Relaxed structures from a DFT study of these cases:
- an O vacancy with added H near the interface of amorphous HfO2 on amorphous SiO2
- an O vacancy near the interface of amorphous HfO2 on amorphous SiO2

They can include metastable forms and reference structures, such as a clean host or a free molecule. Learned potentials proposed many of the starting structures, and made any amorphous part.

A periodic cell (HHf40O149Si35, charge +3), relaxed in HSE06:
225
Lattice="11 0 0 0 11 0 0 0 24.3671" pbc="T T T"
O 7.041 3.636 0.116
Hf 8.038 7.34 0.079
Si 8.028 2.337 0.176
Hf 3.245 10.717 0.243
O 0.79 8.633 0.444
O 1.192 3.267 0.577
O 7.073 1.2 0.921
Hf 4.351 7.585 0.879
O 9.346 2.793 1.054
Hf 10.623 4.661 1.114
O 6.27 8.014 1.238
Hf 10.796 10.228 1.201
O 8.742 5.753 1.349
O 1.553 0.238 1.351
O 9.054 8.68 1.392
Hf 7.315 10.054 1.466
O 3.95 0.835 1.873
O 3.359 9.213 1.909
O 9.143 0.155 1.986
Hf 2.246 2.126 2.062
O 0.615 5.952 2.326
O 4.22 3.31 2.402
Hf 5.709 1.899 2.539
O 3.467 6.661 2.459
O 7.433 2.952 2.924
O 0.255 9.09 2.934
O 5.859 10.762 2.854
Hf 7.883 4.923 3.018
O 0.309 1.719 3.067
Hf 9.32 1.906 3.08
O 9.841 4.164 3.221
Hf 1.739 7.669 3.203
O 7.668 9.242 3.331
O 1.822 3.689 3.403
Hf 9.413 8.305 3.439
O 5.936 5.439 3.527
Hf 3.712 10.464 3.496
Hf 3.891 4.941 3.568
O 2.677 1.124 4.032
O 8.321 6.653 4.085
Hf 0.398 5.086 4.314
O 8.302 0.644 4.4
O 5.51 1.654 4.508
O 10.982 7.164 4.524
O 2.776 8.801 4.503
O 2.248 6.044 4.616
Hf 6.72 10.22 4.795
Hf 1.151 2.099 4.988
O 4.723 10.228 5.174
O 9.995 2.41 5.264
O 3.896 3.93 5.348
O 7.618 4.459 5.369
Hf 6.615 6.329 5.376
O 6.213 8.283 5.363
O 9.375 9.06 5.389
O 0.323 0.271 5.667
O 4.614 6.323 5.719
O 1.273 3.97 5.845
O 10.176 5.352 6.044
Hf 9.261 0.475 6.148
Hf 4.448 2.12 6.086
Hf 4.213 8.409 6.14
Hf 9.956 7.38 6.322
Hf 9.02 3.738 6.515
Hf 2.786 5.262 6.584
O 2.43 1.713 6.668
O 7.404 10.707 6.669
O 8.039 6.753 7.019
Hf 0.997 10.181 7.144
O 2.908 9.795 7.205
O 4.884 0.593 7.39
O 8.466 1.922 7.352
O 5.827 2.891 7.388
O 0.494 8.186 7.352
O 3.115 7.117 7.457
O 10.027 10.459 7.845
O 5.148 8.749 7.91
O 3.372 3.868 8.046
Hf 6.73 1.003 8.133
O 1.22 5.632 8.143
O 0.082 3.05 8.198
Hf 1.918 2.354 8.523
O 8.839 4.353 8.49
O 5.735 5.717 8.572
O 1.28 0.352 8.827
Hf 7.75 6.097 8.911
Hf 3.936 10.538 8.869
Hf 1.826 7.427 9.003
Hf 5.152 3.837 9.097
Hf 10.843 4.699 9.296
Hf 4.946 7.546 9.439
O 3.62 1.601 9.511
O 9.678 6.599 9.489
O 5.892 10.63 9.49
O 8.273 0.47 9.693
O 3.248 8.756 9.651
O 6.42 2.346 9.792
O 7.069 7.746 9.806
Hf 10.287 10.734 9.771
O 0.528 8.903 9.958
O 3.425 6.265 10.056
O 1.429 3.663 10.397
Hf 8.377 2.59 10.461
O 7.228 4.639 10.484
Hf 7.195 9.714 10.685
O 10.362 1.46 10.764
O 0.952 6.335 10.759
O 9.214 9.306 10.845
O 4.151 3.823 10.964
O 9.852 3.978 11.001
Hf 10.384 7.66 10.962
O 5.301 8.596 11.252
O 3.882 10.787 11.307
H 6.946 4.862 11.376
Hf 4.091 1.818 11.509
Hf 2.641 5.171 11.497
Hf 0.237 2.838 11.964
Si 4.248 9.458 12.143
O 2.28 1.99 12.337
O 8.002 2.282 12.31
O 7.176 10.809 12.261
O 2.93 8.711 12.739
O 5.501 1.754 12.837
Si 7.008 1.21 13.04
O 9.865 7.139 12.951
O 1.008 4.397 13.146
O 3.505 5.943 13.082
O 7.378 8.194 13.143
O 5.106 9.776 13.503
O 0.215 1.798 13.679
Si 1.756 1.411 13.821
O 2.006 10.85 13.812
Si 8.434 7.252 13.888
O 0.746 8.651 14.112
Si 2.227 9.304 14.082
O 7.817 5.828 14.239
Si 6.143 8.735 14.158
O 9.683 4.101 14.348
Si 4.359 6.063 14.444
Si 10.753 7.48 14.435
O 5.377 7.349 14.45
O 7.409 0.997 14.579
Si 0.251 4.551 14.607
O 5.124 4.637 14.611
O 2.687 2.151 14.875
O 0.427 6.148 14.915
O 9.334 7.866 15.114
Si 8.419 4.655 15.23
O 7.019 9.477 15.291
O 3.019 9.094 15.448
O 7.204 3.727 15.747
O 3.496 6.242 15.807
Si 7.664 10.926 15.751
O 0.732 3.834 15.942
Si 5.581 3.842 15.959
O 4.904 2.378 16.152
O 9.23 10.963 16.175
Si 3.366 1.91 16.334
O 9.153 5.315 16.487
O 3.05 0.388 16.721
O 0.33 1.387 16.882
Si 3.327 9.819 16.878
O 6.909 0.308 17.112
Si 0.935 2.866 17.227
O 5.04 4.699 17.236
Si 4.185 6.089 17.277
O 4.859 9.78 17.285
Si 9.99 0.651 17.443
O 2.542 2.793 17.409
O 5.282 7.233 17.553
Si 8.966 5.685 18.044
O 2.481 9.006 17.968
Si 6.122 10.31 18.095
O 9.159 1.826 18.211
O 7.638 6.515 18.207
O 3.052 6.374 18.393
O 10.232 6.561 18.488
O 6.951 8.988 18.514
O 0.218 3.381 18.582
Si 6.453 7.459 18.64
O 10.303 10.531 18.564
O 8.784 4.335 18.884
Si 9.713 3.054 19.122
Si 2.635 7.813 19.063
O 5.84 0.142 19.44
O 1.221 7.645 19.749
Si 10.69 7.233 19.877
O 5.987 7.071 20.14
Si 9.829 10.174 20.077
O 3.708 8.292 20.189
O 9.849 8.571 20.231
O 8.337 10.709 20.372
Si 6.909 0.422 20.616
O 9.625 2.743 20.713
O 7.122 2.005 20.775
O 10.482 6.141 21.063
Si 4.761 7.475 21.116
O 10.865 10.888 21.111
Si 8.279 2.749 21.617
O 3.962 6.195 21.691
O 7.759 4.224 22.012
O 6.243 10.876 21.973
O 5.393 8.394 22.316
O 1.062 7.481 22.519
Si 0.414 0.311 22.556
O 0.984 1.844 22.583
Si 10.692 6.56 22.612
O 5.181 4.148 22.741
O 2.587 4.076 22.797
Si 3.873 5.093 22.885
O 1.72 10.264 22.91
O 8.492 1.965 23.038
Si 6.083 9.688 23.012
O 9.451 7.422 23.125
Si 6.676 4.559 23.171
Si 1.612 8.642 23.448
Si 1.94 2.778 23.514
O 6.782 6.095 23.574
O 10.847 5.341 23.673
O 3.181 8.607 23.845
O 7.478 9.333 23.78
O 10.424 10.984 23.759
O 3.03 1.763 24.169
O 3.927 5.915 24.273
O 5.204 10.232 24.282

A periodic cell (HHf40O149Si35, charge +2, net moment 1 μB), relaxed in HSE06:
225
Lattice="11 0 0 0 11 0 0 0 24.3671" pbc="T T T"
O 7.039 3.675 0.144
Hf 8.059 7.376 0.116
Si 8.023 2.373 0.23
Hf 3.299 10.726 0.264
O 0.849 8.638 0.494
O 1.214 3.29 0.563
O 7.067 1.229 0.941
Hf 4.376 7.574 0.918
O 9.347 2.829 1.086
Hf 10.636 4.659 1.138
O 6.287 8.057 1.246
Hf 10.821 10.249 1.224
O 1.579 0.25 1.331
O 8.755 5.779 1.347
O 9.069 8.715 1.4
Hf 7.329 10.09 1.477
O 3.988 0.853 1.875
O 3.439 9.254 1.888
O 9.153 0.182 1.962
Hf 2.276 2.14 2.05
O 0.632 5.957 2.311
O 4.226 3.321 2.413
O 3.44 6.692 2.471
Hf 5.705 1.924 2.618
O 7.436 2.961 2.931
O 5.873 10.795 2.884
O 0.309 1.745 3.012
Hf 7.868 4.939 3.009
O 0.246 9.127 2.955
Hf 9.329 1.926 3.085
O 9.838 4.189 3.208
Hf 1.687 7.666 3.224
O 7.66 9.251 3.323
O 1.837 3.704 3.377
O 5.918 5.454 3.462
Hf 9.409 8.312 3.465
Hf 3.717 10.48 3.499
Hf 3.881 4.966 3.572
O 2.629 1.102 3.951
O 8.289 6.666 4.074
Hf 0.402 5.091 4.305
O 8.283 0.638 4.371
O 10.964 7.164 4.492
O 2.749 8.824 4.486
O 5.46 1.69 4.582
O 2.234 6.051 4.63
Hf 6.711 10.209 4.804
Hf 1.16 2.09 4.952
O 10.001 2.419 5.197
O 4.716 10.222 5.177
O 3.921 3.935 5.328
O 7.575 4.451 5.29
O 6.183 8.284 5.345
Hf 6.589 6.337 5.361
O 9.333 9.029 5.393
O 0.304 0.271 5.581
O 4.575 6.333 5.637
O 1.274 3.949 5.813
O 10.144 5.348 5.942
Hf 9.261 0.487 6.107
Hf 4.176 8.399 6.106
Hf 4.479 2.198 6.222
Hf 8.986 3.742 6.429
Hf 9.86 7.323 6.367
O 2.467 1.675 6.59
Hf 2.792 5.211 6.585
O 7.388 10.708 6.675
O 7.922 6.708 6.978
Hf 0.959 10.104 7.021
O 8.417 1.949 7.22
O 0.546 8.109 7.217
O 2.893 9.788 7.159
O 4.908 0.597 7.439
O 5.942 2.859 7.536
O 3.167 7.052 7.511
O 9.975 10.387 7.712
O 5.083 8.749 7.883
O 3.425 3.729 7.958
O 1.226 5.514 8.04
Hf 6.786 0.961 8.15
O 0.077 2.933 8.117
O 9.009 4.565 8.299
Hf 1.903 2.223 8.471
O 5.622 5.706 8.464
O 1.168 0.279 8.657
Hf 3.953 10.434 8.83
Hf 7.649 6.001 8.924
Hf 1.687 7.359 8.924
Hf 5.173 3.818 9.188
Hf 10.835 4.563 9.198
Hf 4.779 7.428 9.326
O 3.445 1.4 9.523
O 6.013 10.476 9.458
O 8.412 0.879 9.628
O 3.134 8.704 9.612
O 6.841 7.632 9.74
Hf 10.248 10.669 9.676
O 0.415 8.835 9.826
O 7.044 4.338 10.027
O 5.981 2.084 10.1
O 3.267 6.197 10.052
O 1.388 3.525 10.334
O 0.729 6.19 10.522
Hf 7.989 2.612 10.627
O 9.028 9.223 10.586
O 8.928 6.14 10.697
Hf 7.022 9.428 10.745
O 9.771 3.591 10.846
O 10.852 0.917 11.019
O 4.027 3.775 10.955
Hf 10.297 7.652 10.966
H 8.948 5.328 11.227
O 5.159 8.426 11.32
O 3.898 10.703 11.311
Hf 4.18 1.754 11.441
Hf 2.462 5.051 11.424
Hf 0.253 2.587 11.891
O 7.167 10.792 12.115
Si 4.178 9.402 12.182
O 2.358 1.973 12.393
O 7.894 2.255 12.515
O 10.8 7.804 12.809
O 5.412 1.589 12.969
O 0.766 4.386 12.994
O 2.955 8.729 12.999
Si 6.93 1.067 13.058
O 3.249 5.828 13.055
O 7.447 8.11 13.175
O 5.186 9.765 13.477
O 0.267 1.818 13.742
Si 1.813 1.428 13.867
Si 6.036 8.533 13.968
O 2.021 10.858 14.007
O 5.232 7.202 14.198
O 9.413 4.324 14.284
Si 4.154 5.967 14.354
Si 0.03 7.667 14.389
Si 2.448 9.384 14.412
O 7.413 0.618 14.531
Si 0.043 4.599 14.452
O 4.929 4.568 14.604
Si 8.197 7.796 14.624
O 0.228 6.16 14.831
O 2.715 2.163 14.955
O 7.806 6.303 14.972
O 9.638 8.263 15.019
O 1.187 8.579 14.959
O 7.137 9.009 15.303
Si 8.345 4.812 15.408
O 3.507 9.388 15.637
O 3.394 6.334 15.739
O 0.541 3.813 15.764
O 7.088 3.856 15.752
Si 7.593 10.705 15.793
Si 5.475 3.914 15.991
O 4.841 2.467 16.344
O 9.05 10.847 16.424
Si 3.289 2.011 16.453
O 9.212 5.044 16.726
O 6.471 0.009 16.853
O 0.161 1.437 16.868
O 3.033 0.526 16.999
Si 0.748 2.956 17.115
O 4.966 4.852 17.217
Si 4.127 6.241 17.19
Si 3.306 9.958 17.155
O 2.348 2.944 17.382
O 5.26 7.385 17.381
Si 9.917 0.659 17.556
O 2.25 9.047 17.961
O 7.52 6.47 18.103
O 4.579 9.836 18.097
Si 8.859 5.62 18.185
Si 6.073 10.313 18.248
O 9.055 1.806 18.339
O 3.049 6.503 18.349
O 0.033 3.49 18.473
O 6.972 8.995 18.526
O 10.057 6.583 18.605
Si 6.381 7.48 18.552
O 10.35 10.566 18.65
O 8.624 4.335 19.116
Si 2.533 7.878 19.067
Si 9.632 3.08 19.191
O 6.184 0.388 19.398
O 1.152 7.571 19.755
O 5.835 7.087 20.014
Si 10.621 7.231 19.957
O 3.569 8.339 20.236
Si 9.931 10.201 20.176
O 9.85 8.604 20.324
O 8.493 10.805 20.558
Si 7.078 0.546 20.712
O 9.732 2.777 20.787
O 7.228 2.128 20.893
O 10.449 6.141 21.138
Si 4.692 7.528 21.085
O 0.048 10.871 21.129
Si 8.405 2.843 21.724
O 3.956 6.24 21.714
O 6.28 10.927 21.952
O 7.896 4.319 22.119
O 5.425 8.461 22.209
O 1.077 7.506 22.545
Si 0.513 0.312 22.597
O 1.052 1.851 22.597
O 5.254 4.204 22.683
Si 10.709 6.584 22.672
O 2.648 4.085 22.792
Si 3.924 5.114 22.889
Si 6.115 9.718 22.977
O 1.806 10.264 22.964
O 8.564 2.01 23.113
Si 6.72 4.619 23.203
O 9.482 7.466 23.174
Si 1.993 2.801 23.528
Si 1.665 8.635 23.495
O 6.778 6.156 23.601
O 10.873 5.355 23.702
O 10.476 10.967 23.75
O 7.492 9.353 23.764
O 3.238 8.565 23.856
O 3.079 1.794 24.192
O 5.233 10.272 24.232
O 3.983 5.893 24.297

A periodic cell (HHf40O149Si35, net moment 1 μB), relaxed in HSE06:
225
Lattice="11 0 0 0 11 0 0 0 24.3671" pbc="T T T"
O 7.047 3.635 0.101
Si 8.039 2.336 0.189
Hf 8.049 7.341 0.157
Hf 3.276 10.708 0.27
O 0.807 8.61 0.477
O 1.196 3.266 0.566
O 7.09 1.19 0.907
Hf 4.349 7.571 0.934
O 9.353 2.789 1.063
Hf 10.615 4.649 1.139
O 1.554 0.221 1.326
O 8.742 5.723 1.334
O 6.266 8.02 1.269
Hf 10.808 10.202 1.25
O 9.06 8.666 1.455
Hf 7.354 10.07 1.53
O 3.972 0.829 1.875
O 3.44 9.247 1.886
O 9.158 0.154 1.99
Hf 2.257 2.116 2.071
O 0.609 5.93 2.328
O 4.216 3.287 2.4
O 3.419 6.68 2.479
Hf 5.697 1.899 2.634
O 7.436 2.914 2.913
O 5.876 10.784 2.897
O 0.315 1.72 3.032
Hf 7.844 4.899 3.024
O 0.246 9.083 2.984
Hf 9.338 1.909 3.109
O 9.834 4.156 3.205
Hf 1.677 7.62 3.289
O 1.845 3.692 3.369
O 5.899 5.409 3.437
O 7.676 9.257 3.384
Hf 3.717 10.458 3.518
Hf 3.865 4.931 3.566
Hf 9.413 8.287 3.569
O 2.612 1.066 3.947
O 8.248 6.649 4.02
Hf 0.382 5.047 4.345
O 8.3 0.62 4.395
O 10.957 7.107 4.549
O 2.783 8.8 4.492
O 5.457 1.696 4.597
O 2.225 6.021 4.632
Hf 6.705 10.222 4.856
Hf 1.174 2.058 5.003
O 10.025 2.405 5.202
O 7.592 4.433 5.243
O 4.713 10.242 5.202
O 3.955 3.93 5.316
Hf 6.594 6.335 5.362
O 6.18 8.288 5.356
O 9.355 8.973 5.488
O 4.576 6.345 5.616
O 0.343 0.24 5.65
O 1.314 3.933 5.8
O 10.147 5.298 6.038
Hf 9.286 0.402 6.135
Hf 4.198 8.418 6.156
Hf 4.526 2.226 6.29
Hf 8.951 3.69 6.459
O 2.51 1.693 6.612
Hf 2.84 5.229 6.588
Hf 9.921 7.271 6.55
O 7.399 10.674 6.714
O 7.902 6.677 6.935
Hf 0.999 10.133 7.147
O 8.442 1.876 7.187
O 0.672 8.134 7.194
O 2.946 9.851 7.201
O 4.983 0.623 7.487
O 3.231 7.068 7.52
O 6.022 2.908 7.55
O 9.979 10.374 7.78
O 3.498 3.742 7.936
O 5.147 8.779 7.916
O 1.3 5.53 7.981
O 0.105 2.986 8.052
Hf 6.848 0.984 8.228
O 8.867 4.331 8.385
O 5.673 5.761 8.431
Hf 1.915 2.275 8.506
O 1.13 0.374 8.727
O 9.835 6.762 8.673
Hf 7.776 6.053 8.93
Hf 1.734 7.368 8.934
Hf 4.045 10.442 8.894
Hf 10.822 4.641 9.122
Hf 5.229 3.908 9.198
Hf 4.841 7.436 9.351
O 3.486 1.409 9.506
O 3.146 8.723 9.584
O 6.096 10.493 9.563
O 8.497 1.034 9.657
O 6.913 7.622 9.847
O 0.396 8.851 9.754
Hf 10.226 10.719 9.755
O 6.055 2.17 10.061
O 3.317 6.221 10.062
O 7.014 4.527 10.165
O 1.437 3.557 10.278
O 0.764 6.142 10.446
Hf 8.056 2.824 10.6
O 9.009 9.256 10.645
Hf 10.209 7.567 10.724
O 9.876 3.69 10.827
O 4.054 3.803 10.941
Hf 7.007 9.408 10.95
O 10.909 0.923 11.107
O 5.075 8.425 11.283
O 3.918 10.718 11.304
Hf 4.227 1.781 11.414
Hf 2.514 5.094 11.464
Hf 0.302 2.652 11.85
H 8.761 6.569 12.103
Si 4.129 9.395 12.191
O 7.271 10.863 12.225
O 2.414 2.017 12.362
O 7.943 2.378 12.47
O 0.07 7.662 12.488
O 5.472 1.668 12.919
O 2.833 8.754 12.921
O 0.95 4.402 12.979
O 7.178 8.194 12.991
Si 7.006 1.196 13.08
O 3.422 5.884 13.063
Si 8.282 7.075 13.433
O 5.111 9.757 13.466
O 0.328 1.96 13.747
Si 1.854 1.502 13.834
O 1.998 10.93 13.948
Si 10.957 7.584 14.076
O 7.627 5.842 14.218
Si 6.081 8.688 14.165
O 9.6 4.192 14.284
Si 2.225 9.4 14.293
Si 0.198 4.593 14.441
Si 4.273 6.031 14.413
O 5.296 7.318 14.445
O 9.367 7.798 14.37
O 7.406 0.924 14.619
O 5.041 4.613 14.647
O 0.376 6.176 14.709
O 0.841 8.736 14.746
O 2.783 2.204 14.926
Si 8.357 4.745 15.182
O 7.006 9.388 15.294
O 3.241 9.281 15.538
O 7.188 3.784 15.78
O 0.678 3.903 15.819
O 3.442 6.269 15.801
Si 7.66 10.838 15.759
Si 5.571 3.891 16.002
O 9.222 10.892 16.219
O 4.919 2.435 16.314
Si 3.365 1.998 16.413
O 9.086 5.453 16.427
O 0.287 1.456 16.827
O 3.046 0.507 16.911
Si 3.327 9.933 17.01
O 6.9 0.254 17.111
Si 0.87 2.963 17.114
Si 4.177 6.174 17.245
O 5.047 4.796 17.258
Si 10 0.662 17.426
O 2.467 2.928 17.391
O 5.287 7.321 17.5
O 4.798 9.846 17.572
Si 8.92 5.719 18
O 2.404 9.079 18.016
O 9.139 1.81 18.213
O 7.618 6.567 18.247
Si 6.149 10.358 18.198
O 3.072 6.459 18.391
O 0.135 3.475 18.468
O 10.197 6.543 18.511
Si 6.415 7.497 18.642
O 6.952 9.02 18.618
O 10.383 10.583 18.573
O 8.694 4.334 18.783
Si 9.668 3.093 19.059
Si 2.602 7.867 19.079
O 5.928 0.253 19.504
O 1.198 7.615 19.76
Si 10.659 7.234 19.886
O 5.892 7.057 20.108
Si 9.894 10.208 20.075
O 3.651 8.34 20.234
O 9.851 8.602 20.206
O 8.422 10.789 20.378
Si 7.003 0.493 20.672
O 9.649 2.843 20.67
O 7.178 2.078 20.821
O 10.439 6.169 21.09
Si 4.725 7.512 21.131
O 10.932 10.877 21.127
Si 8.345 2.832 21.638
O 3.937 6.24 21.74
O 7.808 4.298 22.035
O 6.365 10.909 22.017
O 5.431 8.448 22.268
O 1.044 7.49 22.535
Si 0.446 0.287 22.595
O 1.002 1.826 22.599
Si 10.671 6.572 22.646
O 5.212 4.189 22.704
O 2.614 4.064 22.795
Si 3.885 5.102 22.908
O 1.749 10.24 22.934
O 8.564 2.026 23.042
Si 6.13 9.704 23.028
Si 6.696 4.595 23.186
O 9.437 7.438 23.163
Si 1.958 2.772 23.529
Si 1.629 8.622 23.484
O 6.772 6.125 23.607
O 10.841 5.339 23.678
O 7.495 9.331 23.827
O 10.438 10.94 23.773
O 3.201 8.559 23.855
O 3.054 1.761 24.167
O 5.207 10.259 24.241
O 3.941 5.882 24.312

A periodic cell (HHf40O149Si35, charge -1), relaxed in HSE06:
225
Lattice="11 0 0 0 11 0 0 0 24.3671" pbc="T T T"
O 7.034 3.636 0.078
Si 8.036 2.346 0.179
Hf 8.03 7.348 0.169
Hf 3.268 10.715 0.286
O 0.798 8.609 0.493
O 1.177 3.276 0.573
O 7.094 1.194 0.893
Hf 4.329 7.565 0.957
O 9.34 2.8 1.066
Hf 10.593 4.66 1.146
O 1.537 0.227 1.335
O 8.718 5.729 1.34
O 6.244 8.024 1.27
Hf 10.796 10.202 1.263
O 9.048 8.669 1.466
Hf 7.354 10.089 1.545
O 3.956 0.839 1.889
O 3.451 9.262 1.889
O 9.151 0.161 2.001
Hf 2.24 2.125 2.088
O 0.588 5.932 2.334
O 4.192 3.293 2.419
O 3.395 6.686 2.5
Hf 5.676 1.909 2.657
O 7.419 2.916 2.912
O 5.873 10.801 2.905
O 0.299 1.732 3.039
Hf 7.82 4.904 3.041
O 0.226 9.092 2.998
Hf 9.323 1.917 3.126
O 9.813 4.161 3.209
Hf 1.65 7.621 3.314
O 1.829 3.701 3.383
O 5.873 5.408 3.444
O 7.661 9.26 3.391
Hf 3.703 10.465 3.534
Hf 3.837 4.933 3.6
Hf 9.397 8.29 3.597
O 2.59 1.071 3.957
O 8.225 6.653 4.025
O 8.291 0.621 4.409
Hf 0.355 5.054 4.361
O 2.759 8.815 4.493
O 5.425 1.711 4.609
O 10.944 7.114 4.555
O 2.201 6.027 4.652
Hf 6.696 10.215 4.874
Hf 1.156 2.066 5.023
O 10.009 2.416 5.209
O 7.573 4.43 5.239
O 4.706 10.239 5.206
O 3.922 3.93 5.34
Hf 6.569 6.334 5.379
O 6.161 8.284 5.359
O 9.322 8.97 5.511
O 0.32 0.246 5.646
O 4.553 6.34 5.638
O 1.281 3.943 5.813
O 10.114 5.311 6.038
Hf 9.268 0.402 6.161
Hf 4.173 8.414 6.182
Hf 4.498 2.227 6.319
Hf 8.929 3.692 6.469
O 2.481 1.693 6.626
Hf 2.799 5.234 6.631
Hf 9.893 7.27 6.605
O 7.385 10.665 6.73
O 7.859 6.655 6.949
Hf 1.005 10.143 7.139
O 8.412 1.878 7.189
O 0.653 8.156 7.211
O 2.947 9.858 7.188
O 4.96 0.616 7.497
O 3.177 7.074 7.535
O 5.994 2.898 7.573
O 9.986 10.384 7.794
O 5.126 8.758 7.924
O 3.462 3.735 7.953
O 1.251 5.535 8.004
O 0.089 2.985 8.063
Hf 6.829 0.965 8.261
O 8.85 4.334 8.38
Hf 1.889 2.267 8.542
O 5.628 5.747 8.465
O 1.155 0.349 8.736
O 9.802 6.793 8.657
Hf 4.028 10.443 8.917
Hf 7.746 6.042 8.959
Hf 1.66 7.38 8.989
Hf 5.202 3.889 9.225
Hf 10.777 4.631 9.156
Hf 4.798 7.432 9.375
O 3.477 1.409 9.53
O 3.107 8.734 9.577
O 6.063 10.471 9.569
O 8.466 1.023 9.664
O 6.883 7.609 9.845
O 0.366 8.832 9.834
Hf 10.252 10.635 9.783
O 6.018 2.142 10.093
O 6.985 4.476 10.145
O 3.252 6.237 10.085
O 1.42 3.53 10.299
O 0.703 6.092 10.476
Hf 8.034 2.786 10.626
H 8.923 5.942 10.591
O 8.986 9.234 10.624
O 9.868 3.608 10.827
Hf 10.13 7.474 10.893
O 4.028 3.804 10.965
Hf 7.014 9.386 10.98
O 10.905 0.883 11.12
O 5.044 8.416 11.286
O 3.916 10.717 11.344
Hf 4.226 1.773 11.442
Hf 2.473 5.091 11.489
Hf 0.295 2.607 11.875
Si 4.152 9.395 12.233
O 7.254 10.915 12.178
O 2.405 1.995 12.383
O 7.927 2.402 12.51
O 0.259 7.692 12.506
O 7.216 8.259 12.924
O 5.458 1.678 12.963
O 0.944 4.378 13.005
O 2.873 8.752 12.983
Si 6.996 1.203 13.095
O 3.392 5.909 13.064
Si 8.483 7.147 13.125
O 5.162 9.745 13.483
O 0.329 1.919 13.774
Si 1.861 1.486 13.861
O 7.741 5.907 13.954
O 2.039 10.922 14.011
Si 10.982 7.615 14.085
Si 6.161 8.654 14.131
O 9.401 7.862 14.322
Si 2.259 9.388 14.35
O 9.629 4.206 14.372
Si 4.284 6.057 14.384
O 5.351 7.295 14.395
Si 0.213 4.617 14.474
O 7.428 0.889 14.616
O 5.004 4.617 14.606
O 0.395 6.195 14.732
O 0.881 8.732 14.818
O 2.794 2.208 14.939
Si 8.338 4.906 15.072
O 7.046 9.348 15.3
O 3.286 9.278 15.592
O 7.198 3.9 15.681
O 0.716 3.915 15.848
O 3.503 6.334 15.799
Si 7.673 10.8 15.753
Si 5.595 3.926 15.947
O 9.228 10.873 16.241
O 4.978 2.456 16.27
Si 3.431 2.012 16.404
O 8.901 5.719 16.358
O 0.331 1.434 16.818
O 3.175 0.52 16.932
O 6.859 0.22 17.077
Si 0.923 2.943 17.114
Si 3.358 9.938 17.055
O 5.059 4.793 17.227
Si 4.279 6.222 17.218
Si 10.045 0.635 17.419
O 2.521 2.915 17.396
O 5.498 7.264 17.436
O 4.792 9.744 17.699
Si 8.936 5.751 17.955
O 2.37 9.145 18.058
O 9.184 1.762 18.228
Si 6.171 10.328 18.205
O 3.217 6.576 18.385
O 0.203 3.42 18.489
O 10.276 6.484 18.467
O 8.751 4.28 18.576
O 7.735 6.56 18.583
O 7.027 9.024 18.624
O 10.445 10.561 18.566
Si 6.485 7.503 18.689
Si 9.705 3.081 19.016
Si 2.62 7.919 19.095
O 5.972 0.246 19.5
O 1.234 7.536 19.747
Si 10.686 7.192 19.853
O 5.813 7.125 20.107
Si 9.937 10.185 20.058
O 9.899 8.577 20.166
O 3.593 8.416 20.307
O 8.469 10.776 20.371
O 9.641 2.916 20.638
Si 7.05 0.482 20.662
O 7.208 2.07 20.805
O 10.433 6.162 21.083
O 10.957 10.857 21.131
Si 4.678 7.56 21.161
Si 8.35 2.86 21.62
O 3.905 6.273 21.762
O 7.777 4.315 22.01
O 6.412 10.906 22.009
O 5.418 8.468 22.297
O 1.014 7.511 22.538
Si 0.444 0.282 22.604
O 0.991 1.826 22.609
Si 10.645 6.582 22.639
O 5.191 4.209 22.692
O 2.596 4.071 22.8
Si 3.863 5.117 22.914
O 8.584 2.064 23.028
Si 6.128 9.728 23.037
O 1.749 10.244 22.955
Si 6.678 4.606 23.174
O 9.402 7.441 23.151
Si 1.942 2.779 23.541
Si 1.619 8.623 23.498
O 6.758 6.132 23.609
O 10.818 5.357 23.682
O 10.428 10.931 23.775
O 3.19 8.551 23.87
O 7.481 9.345 23.852
O 3.039 1.772 24.181
O 5.189 10.312 24.218
O 3.923 5.876 24.329
